Relaxed structures from a DFT study of Rh on Mo's site at the 1/2⟨111⟩ 71° mixed dislocation in Mo (Im-3m)

They can include metastable forms and reference structures, such as a clean host or a free molecule. Learned potentials proposed many of the starting structures, and made any amorphous part.

The defect in the dipole's cell (Mo608Rh), relaxed in PBEsol with the first 414 atoms held:
609
Lattice="37.2058 0 -0.4518 1.2365 31.0146 0.4354 0 0 8.1315" pbc="T T T"
Mo 36.503 13.11 -0.17
Mo 25.064 1.937 -0.149
Mo 32.927 1.933 -0.083
Mo 28.993 4.07 -0.117
Mo 36.82 4.25 -0.085
Mo 21.181 4.267 -0.144
Mo 25.13 6.333 -0.12
Mo 32.86 6.316 -0.112
Mo 17.371 6.608 -0.111
Mo 28.992 8.49 -0.117
Mo 36.648 8.634 -0.127
Mo 21.357 8.67 -0.1
Mo 32.789 10.741 -0.128
Mo 25.204 10.775 -0.101
Mo 21.506 13.174 -0.055
Mo 13.905 9.036 0.001
Mo 17.725 11.089 -0.047
Mo 14.124 13.567 0.037
Mo 17.855 15.637 0.018
Mo 10.41 11.468 0.111
Mo 10.399 15.875 0.106
Mo 6.924 9.01 0.228
Mo 6.688 13.537 0.182
Mo 2.95 15.581 0.2
Mo 22.271 30.952 0.219
Mo 3.434 6.584 0.337
Mo 3.089 11.046 0.273
Mo 3.693 2.279 0.429
Mo 7.634 4.643 0.438
Mo 38.205 30.953 0.424
Mo 7.77 0.3 0.521
Mo 15.705 0.194 0.643
Mo 11.747 2.535 0.604
Mo 19.779 2.158 0.719
Mo 15.888 4.507 0.737
Mo 11.963 6.821 0.708
Mo 27.685 1.873 0.775
Mo 35.569 2.031 0.842
Mo 31.592 4.093 0.797
Mo 23.794 4.17 0.767
Mo 27.705 6.286 0.785
Mo 35.445 6.386 0.794
Mo 19.969 6.503 0.786
Mo 31.546 8.502 0.784
Mo 23.896 8.584 0.795
Mo 16.336 8.886 0.841
Mo 27.727 10.72 0.792
Mo 35.31 10.815 0.764
Mo 20.198 10.967 0.831
Mo 16.582 13.432 0.902
Mo 5.072 28.987 0.946
Mo 9.275 9.206 1.041
Mo 12.848 11.391 0.952
Mo 9.16 13.642 1.036
Mo 12.898 15.846 0.98
Mo 16.654 17.957 0.961
Mo 9.136 18.08 1.014
Mo 5.331 20.204 1.024
Mo 12.914 20.298 0.997
Mo 16.745 22.435 0.993
Mo 9.094 22.517 1.004
Mo 5.196 24.632 0.994
Mo 12.935 24.733 1.003
Mo 16.847 26.849 1.021
Mo 9.049 26.926 0.991
Mo 12.955 29.146 1.013
Mo 5.542 11.198 1.137
Mo 5.418 15.718 1.07
Mo 6.079 6.699 1.244
Mo 1.978 8.735 1.219
Mo 1.771 13.242 1.159
Mo 2.253 4.361 1.279
Mo 2.436 0.066 1.365
Mo 6.379 2.417 1.367
Mo 10.411 0.344 1.469
Mo 10.405 4.759 1.465
Mo 18.37 0.067 1.57
Mo 22.428 2.039 1.639
Mo 14.434 2.425 1.569
Mo 30.302 1.872 1.702
Mo 26.396 4.1 1.68
Mo 34.199 4.157 1.712
Mo 18.549 4.379 1.656
Mo 30.28 6.28 1.691
Mo 22.553 6.41 1.687
Mo 14.726 6.717 1.691
Mo 26.442 8.519 1.693
Mo 34.1 8.553 1.686
Mo 18.83 8.77 1.719
Mo 30.258 10.707 1.687
Mo 22.694 10.862 1.719
Mo 15.277 11.234 1.798
Mo 19.039 13.299 1.776
Mo 11.562 9.219 1.891
Mo 11.65 13.653 1.893
Mo 7.902 15.827 1.942
Mo 15.384 15.757 1.855
Mo 11.649 18.09 1.903
Mo 15.437 20.244 1.889
Mo 7.852 20.278 1.916
Mo 3.993 22.384 1.915
Mo 11.648 22.529 1.905
Mo 7.78 24.703 1.9
Mo 15.511 24.686 1.909
Mo 3.821 26.769 1.873
Mo 11.648 26.949 1.905
Mo 7.714 29.086 1.871
Mo 15.577 29.082 1.937
Mo 7.973 11.368 1.982
Mo 4.231 13.387 2.03
Mo 4.138 17.908 1.959
Mo 0.83 6.478 2.149
Mo 4.482 8.855 2.097
Mo 0.609 10.919 2.105
Mo 1.02 2.149 2.216
Mo 4.919 4.491 2.198
Mo 8.834 6.815 2.218
Mo 35.532 30.827 2.206
Mo 5.109 0.192 2.293
Mo 9.07 2.532 2.331
Mo 13.05 0.301 2.416
Mo 17.114 2.289 2.507
Mo 13.177 4.653 2.495
Mo 36.503 13.11 2.54
Mo 25.064 1.937 2.562
Mo 32.927 1.933 2.628
Mo 28.993 4.07 2.593
Mo 36.82 4.25 2.625
Mo 21.181 4.267 2.567
Mo 25.13 6.333 2.59
Mo 32.86 6.316 2.599
Mo 17.371 6.608 2.6
Mo 28.992 8.49 2.594
Mo 36.648 8.634 2.584
Mo 21.357 8.67 2.61
Mo 32.789 10.741 2.583
Mo 25.204 10.775 2.61
Mo 13.905 9.036 2.712
Mo 17.725 11.089 2.663
Mo 21.506 13.174 2.656
Mo 14.124 13.567 2.748
Mo 17.855 15.637 2.729
Mo 2.414 28.87 2.735
Mo 10.41 11.467 2.822
Mo 10.399 15.875 2.816
Mo 6.629 18.014 2.839
Mo 14.158 18.044 2.789
Mo 2.826 20.1 2.846
Mo 17.947 20.157 2.78
Mo 10.383 20.311 2.812
Mo 6.541 22.465 2.813
Mo 14.199 22.5 2.805
Mo 2.604 24.541 2.802
Mo 18.088 24.609 2.811
Mo 10.36 24.739 2.807
Mo 6.441 26.862 2.786
Mo 14.244 26.919 2.819
Mo 10.339 29.147 2.796
Mo 6.924 9.01 2.939
Mo 6.688 13.537 2.893
Mo 2.95 15.581 2.911
Mo 18.212 28.98 2.86
Mo 22.271 30.952 2.93
Mo 3.434 6.584 3.047
Mo 3.089 11.046 2.983
Mo 3.693 2.279 3.139
Mo 7.634 4.643 3.148
Mo 38.205 30.953 3.135
Mo 7.77 0.3 3.232
Mo 11.747 2.535 3.315
Mo 15.705 0.194 3.353
Mo 19.779 2.158 3.43
Mo 15.888 4.507 3.448
Mo 11.963 6.821 3.419
Mo 27.685 1.873 3.485
Mo 31.592 4.093 3.508
Mo 23.794 4.17 3.477
Mo 27.705 6.286 3.495
Mo 35.445 6.386 3.505
Mo 19.969 6.503 3.497
Mo 31.546 8.502 3.495
Mo 23.896 8.584 3.505
Mo 27.727 10.72 3.502
Mo 35.31 10.815 3.475
Mo 20.198 10.967 3.542
Mo 35.569 2.031 3.553
Mo 16.336 8.886 3.552
Mo 16.582 13.432 3.612
Mo 12.848 11.391 3.662
Mo 9.16 13.642 3.746
Mo 12.898 15.846 3.691
Mo 16.654 17.957 3.672
Mo 9.136 18.08 3.725
Mo 5.331 20.204 3.735
Mo 12.914 20.298 3.707
Mo 16.745 22.435 3.704
Mo 9.094 22.517 3.714
Mo 5.196 24.632 3.704
Mo 12.935 24.733 3.714
Mo 16.847 26.849 3.732
Mo 9.049 26.926 3.701
Mo 5.072 28.987 3.657
Mo 12.955 29.146 3.724
Mo 9.274 9.205 3.752
Mo 5.542 11.198 3.848
Mo 5.418 15.718 3.78
Mo 1.978 8.735 3.929
Mo 1.771 13.242 3.869
Mo 2.253 4.361 3.99
Mo 6.079 6.699 3.954
Mo 2.436 0.066 4.075
Mo 6.379 2.417 4.078
Mo 10.411 0.344 4.179
Mo 10.405 4.759 4.176
Mo 18.37 0.067 4.28
Mo 22.428 2.039 4.349
Mo 14.434 2.425 4.279
Mo 30.302 1.872 4.413
Mo 26.396 4.1 4.39
Mo 34.199 4.157 4.423
Mo 18.549 4.379 4.367
Mo 30.28 6.28 4.402
Mo 22.553 6.41 4.398
Mo 14.726 6.717 4.402
Mo 26.442 8.519 4.404
Mo 34.1 8.553 4.396
Mo 18.83 8.77 4.429
Mo 30.258 10.707 4.397
Mo 22.694 10.862 4.429
Mo 15.277 11.234 4.509
Mo 19.039 13.299 4.487
Mo 11.562 9.219 4.602
Mo 11.65 13.653 4.603
Mo 15.384 15.757 4.565
Mo 11.649 18.09 4.613
Mo 15.437 20.244 4.6
Mo 7.852 20.278 4.627
Mo 3.993 22.384 4.626
Mo 11.648 22.529 4.616
Mo 7.78 24.703 4.61
Mo 15.511 24.686 4.619
Mo 3.821 26.769 4.584
Mo 11.648 26.949 4.616
Mo 7.714 29.086 4.581
Mo 15.577 29.082 4.647
Mo 7.973 11.368 4.693
Mo 4.231 13.387 4.741
Mo 7.902 15.827 4.653
Mo 4.138 17.908 4.669
Mo 4.482 8.855 4.808
Mo 0.609 10.919 4.816
Mo 1.02 2.149 4.926
Mo 4.919 4.491 4.909
Mo 0.83 6.478 4.86
Mo 8.834 6.815 4.928
Mo 35.532 30.827 4.917
Mo 5.109 0.192 5.004
Mo 9.07 2.532 5.041
Mo 13.05 0.301 5.126
Mo 17.114 2.289 5.218
Mo 13.177 4.653 5.205
Mo 25.064 1.937 5.272
Mo 32.927 1.933 5.338
Mo 28.993 4.07 5.304
Mo 36.82 4.25 5.336
Mo 21.181 4.267 5.277
Mo 25.13 6.333 5.301
Mo 32.86 6.316 5.309
Mo 17.371 6.608 5.31
Mo 28.992 8.49 5.304
Mo 36.648 8.634 5.294
Mo 21.357 8.67 5.321
Mo 32.788 10.741 5.293
Mo 25.204 10.775 5.32
Mo 36.503 13.11 5.251
Mo 13.905 9.036 5.422
Mo 17.725 11.089 5.374
Mo 21.506 13.174 5.366
Mo 17.855 15.637 5.439
Mo 2.414 28.87 5.445
Mo 10.41 11.467 5.532
Mo 14.124 13.567 5.459
Mo 10.399 15.875 5.527
Mo 14.158 18.044 5.5
Mo 17.947 20.157 5.49
Mo 10.383 20.311 5.522
Mo 6.541 22.465 5.524
Mo 14.199 22.5 5.516
Mo 2.604 24.541 5.512
Mo 18.088 24.609 5.522
Mo 10.36 24.739 5.518
Mo 6.441 26.862 5.497
Mo 14.244 26.919 5.529
Mo 10.339 29.147 5.507
Mo 6.924 9.01 5.649
Mo 6.688 13.537 5.603
Mo 2.95 15.581 5.621
Mo 6.629 18.014 5.55
Mo 2.826 20.1 5.556
Mo 18.212 28.98 5.57
Mo 22.271 30.952 5.64
Mo 3.089 11.046 5.694
Mo 3.693 2.279 5.85
Mo 3.434 6.584 5.758
Mo 38.205 30.953 5.845
Mo 7.77 0.3 5.942
Mo 7.634 4.642 5.859
Mo 11.747 2.535 6.025
Mo 15.705 0.194 6.064
Mo 19.779 2.158 6.14
Mo 11.963 6.821 6.129
Mo 27.685 1.873 6.196
Mo 31.592 4.093 6.218
Mo 23.794 4.17 6.188
Mo 15.888 4.507 6.158
Mo 27.705 6.286 6.206
Mo 35.445 6.386 6.215
Mo 19.969 6.503 6.207
Mo 31.546 8.502 6.205
Mo 23.896 8.584 6.216
Mo 27.727 10.72 6.213
Mo 35.31 10.815 6.185
Mo 35.569 2.031 6.263
Mo 16.336 8.886 6.262
Mo 20.198 10.967 6.252
Mo 16.582 13.432 6.323
Mo 12.848 11.39 6.373
Mo 12.898 15.846 6.401
Mo 16.654 17.957 6.382
Mo 9.136 18.08 6.435
Mo 5.331 20.204 6.445
Mo 12.914 20.298 6.418
Mo 16.745 22.435 6.415
Mo 9.094 22.517 6.425
Mo 5.196 24.632 6.415
Mo 12.935 24.733 6.424
Mo 16.847 26.849 6.442
Mo 9.049 26.926 6.412
Mo 5.072 28.987 6.367
Mo 12.955 29.146 6.434
Mo 9.274 9.206 6.463
Mo 9.16 13.642 6.457
Mo 5.418 15.718 6.491
Mo 1.978 8.735 6.64
Mo 5.542 11.198 6.558
Mo 1.771 13.242 6.58
Mo 2.253 4.361 6.7
Mo 6.079 6.699 6.665
Mo 2.436 0.066 6.786
Mo 6.379 2.417 6.789
Mo 10.411 0.344 6.89
Mo 10.405 4.758 6.887
Mo 18.37 0.067 6.991
Mo 14.434 2.425 6.99
Mo 30.302 1.872 7.124
Mo 22.428 2.039 7.06
Mo 26.396 4.1 7.101
Mo 34.199 4.157 7.134
Mo 18.549 4.379 7.078
Mo 30.28 6.28 7.113
Mo 22.553 6.41 7.109
Mo 14.726 6.717 7.113
Mo 26.442 8.519 7.115
Mo 34.1 8.553 7.107
Mo 18.83 8.77 7.14
Mo 30.258 10.707 7.108
Mo 22.694 10.862 7.14
Mo 15.277 11.234 7.22
Mo 19.039 13.299 7.198
Mo 11.562 9.219 7.313
Mo 11.65 13.653 7.314
Mo 15.384 15.757 7.276
Mo 11.649 18.09 7.324
Mo 15.437 20.244 7.311
Mo 7.852 20.278 7.338
Mo 3.993 22.384 7.337
Mo 11.648 22.529 7.327
Mo 7.78 24.703 7.321
Mo 15.511 24.686 7.33
Mo 3.821 26.769 7.295
Mo 11.648 26.949 7.327
Mo 7.714 29.086 7.292
Mo 7.973 11.368 7.404
Mo 7.902 15.827 7.364
Mo 4.138 17.908 7.38
Mo 15.577 29.082 7.358
Mo 4.482 8.855 7.519
Mo 0.609 10.919 7.527
Mo 4.231 13.387 7.452
Mo 1.02 2.149 7.637
Mo 4.919 4.491 7.62
Mo 0.83 6.478 7.571
Mo 8.834 6.815 7.639
Mo 35.532 30.827 7.627
Mo 5.109 0.192 7.715
Mo 13.05 0.301 7.837
Mo 9.07 2.532 7.752
Mo 17.114 2.289 7.929
Mo 13.177 4.653 7.916
Mo 14.158 18.044 8.211
Mo 17.947 20.157 8.201
Mo 10.383 20.311 8.233
Mo 6.541 22.465 8.235
Mo 14.199 22.5 8.227
Mo 2.604 24.541 8.223
Mo 18.088 24.609 8.233
Mo 10.36 24.739 8.229
Mo 6.441 26.862 8.208
Mo 14.244 26.919 8.24
Mo 2.414 28.87 8.156
Mo 10.339 29.147 8.218
Mo 6.629 18.014 8.261
Mo 2.826 20.1 8.267
Mo 18.212 28.98 8.281
Mo 32.738 15.199 -0.157
Mo 28.993 12.93 -0.116
Mo 25.255 15.258 -0.071
Mo 21.6 17.718 0.008
Mo 21.808 22.249 0.065
Mo 25.937 24.28 0.092
Mo 22.099 26.638 0.131
Mo 26.216 28.582 0.226
Mo 30.261 26.252 0.345
Mo 30.23 30.674 0.325
Mo 34.267 28.607 0.427
Mo 35.085 19.831 0.648
Mo 34.578 24.326 0.553
Mo 35.22 15.307 0.716
Mo 31.477 17.386 0.748
Mo 31.338 21.876 0.748
Mo 31.505 12.941 0.773
Mo 23.987 13.061 0.825
Mo 27.743 15.172 0.804
Mo 27.772 19.609 0.84
Mo 20.32 15.508 0.893
Mo 24.057 17.584 0.879
Mo 24.301 22.126 0.933
Mo 20.441 20.051 0.954
Mo 1.452 22.283 1.023
Mo 20.675 24.516 0.999
Mo 1.184 26.658 0.962
Mo 1.661 17.778 1.082
Mo 24.769 26.498 1.052
Mo 20.865 28.859 1.069
Mo 24.939 30.819 1.148
Mo 28.807 24.183 1.15
Mo 28.899 28.474 1.196
Mo 32.872 30.721 1.271
Mo 33.019 26.386 1.367
Mo 36.951 28.742 1.362
Mo 37.546 19.976 1.516
Mo 37.211 24.435 1.453
Mo 37.69 15.44 1.587
Mo 33.946 17.495 1.602
Mo 33.69 22.024 1.556
Mo 26.483 12.973 1.708
Mo 34.011 13.008 1.658
Mo 30.242 15.149 1.679
Mo 26.509 17.436 1.747
Mo 30.213 19.58 1.65
Mo 26.752 21.96 1.723
Mo 22.784 15.379 1.768
Mo 19.134 17.844 1.841
Mo 22.914 19.927 1.829
Mo 19.284 22.349 1.887
Mo 23.281 24.408 1.894
Mo 19.463 26.752 1.931
Mo 27.482 26.344 2.019
Mo 23.535 28.724 1.994
Mo 27.592 30.713 2.088
Mo 31.577 28.49 2.179
Mo 31.813 24.206 2.315
Mo 35.728 26.532 2.306
Mo 36.144 22.168 2.403
Mo 36.404 17.638 2.468
Mo 32.652 19.673 2.506
Mo 28.992 12.93 2.595
Mo 32.737 15.2 2.553
Mo 25.256 15.259 2.641
Mo 28.991 17.37 2.597
Mo 29.063 21.828 2.589
Mo 21.601 17.718 2.719
Mo 25.357 19.779 2.69
Mo 21.808 22.248 2.775
Mo 25.94 24.287 2.801
Mo 22.099 26.637 2.841
Mo 26.218 28.579 2.939
Mo 30.229 30.673 3.036
Mo 30.256 26.267 3.061
Mo 34.266 28.606 3.137
Mo 34.568 24.321 3.26
Mo 35.221 15.306 3.426
Mo 35.085 19.833 3.359
Mo 31.505 12.942 3.483
Mo 23.987 13.061 3.536
Mo 27.741 15.17 3.515
Mo 31.474 17.394 3.452
Mo 27.787 19.624 3.535
Mo 31.335 21.814 3.47
Mo 20.32 15.509 3.604
Mo 24.057 17.581 3.591
Mo 24.313 22.128 3.635
Mo 20.441 20.051 3.664
Mo 1.455 22.283 3.733
Mo 20.675 24.516 3.709
Mo 1.184 26.658 3.673
Mo 1.661 17.778 3.792
Mo 28.731 24.205 3.849
Mo 24.768 26.5 3.762
Mo 20.866 28.859 3.779
Mo 28.901 28.476 3.907
Mo 24.94 30.818 3.858
Mo 32.872 30.722 3.982
Mo 33.015 26.38 4.075
Mo 36.951 28.742 4.072
Mo 37.545 19.975 4.226
Mo 37.21 24.435 4.164
Mo 37.689 15.441 4.298
Mo 33.945 17.492 4.312
Mo 33.69 22.021 4.277
Mo 26.484 12.975 4.419
Mo 34.011 13.009 4.369
Mo 30.242 15.147 4.388
Mo 30.217 19.565 4.375
Mo 22.784 15.38 4.479
Mo 26.519 17.455 4.457
Mo 22.913 19.928 4.539
Mo 26.729 21.965 4.463
Mo 19.135 17.844 4.552
Mo 19.284 22.349 4.597
Mo 23.278 24.409 4.603
Mo 19.463 26.752 4.641
Mo 27.494 26.342 4.743
Mo 23.534 28.724 4.704
Mo 27.594 30.712 4.799
Mo 31.575 28.489 4.889
Mo 31.832 24.197 5.022
Mo 35.73 26.532 5.015
Mo 36.152 22.166 5.111
Mo 36.403 17.638 5.178
Mo 32.653 19.667 5.225
Mo 28.992 12.93 5.305
Mo 32.738 15.2 5.263
Mo 28.99 17.367 5.309
Mo 29.042 21.783 5.295
Mo 25.255 15.259 5.351
Mo 21.601 17.719 5.429
Mo 25.357 19.777 5.4
Mo 21.812 22.248 5.484
Mo 25.934 24.302 5.511
Mo 22.099 26.636 5.551
Mo 26.219 28.579 5.651
Mo 30.23 30.673 5.746
Mo 30.253 26.247 5.775
Mo 34.265 28.605 5.847
Mo 34.574 24.323 5.97
Mo 35.221 15.306 6.137
Mo 35.084 19.83 6.07
Mo 31.506 12.941 6.194
Mo 23.987 13.062 6.246
Mo 27.742 15.173 6.224
Mo 31.482 17.374 6.163
Mo 31.306 21.83 6.205
Mo 20.319 15.508 6.314
Mo 24.057 17.582 6.301
Mo 27.79 19.635 6.265
Mo 24.291 22.128 6.35
Mo 20.44 20.051 6.374
Mo 1.454 22.283 6.443
Mo 20.673 24.516 6.42
Mo 1.185 26.658 6.383
Mo 1.662 17.778 6.503
Mo 24.77 26.499 6.476
Mo 20.865 28.859 6.49
Mo 28.742 24.12 6.567
Mo 28.902 28.472 6.619
Mo 24.939 30.82 6.569
Mo 32.872 30.721 6.692
Mo 33.024 26.387 6.782
Mo 36.952 28.742 6.783
Mo 37.545 19.975 6.936
Mo 37.21 24.434 6.874
Mo 37.689 15.44 7.008
Mo 33.946 17.496 7.026
Mo 33.692 22.021 6.978
Mo 26.484 12.974 7.129
Mo 34.011 13.008 7.08
Mo 30.241 15.148 7.1
Mo 30.229 19.538 7.076
Mo 22.784 15.38 7.189
Mo 26.515 17.448 7.163
Mo 22.912 19.926 7.249
Mo 26.689 21.989 7.159
Mo 19.134 17.844 7.263
Mo 19.286 22.349 7.308
Mo 23.275 24.411 7.316
Mo 19.463 26.752 7.352
Mo 23.535 28.724 7.415
Mo 27.497 26.325 7.45
Mo 27.593 30.712 7.509
Mo 31.576 28.488 7.599
Mo 31.874 24.216 7.725
Mo 35.73 26.533 7.726
Mo 36.15 22.167 7.823
Mo 36.405 17.638 7.889
Mo 32.646 19.677 7.937
Mo 28.989 17.367 8.021
Rh 29.024 21.732 8.007
Mo 25.36 19.781 8.107
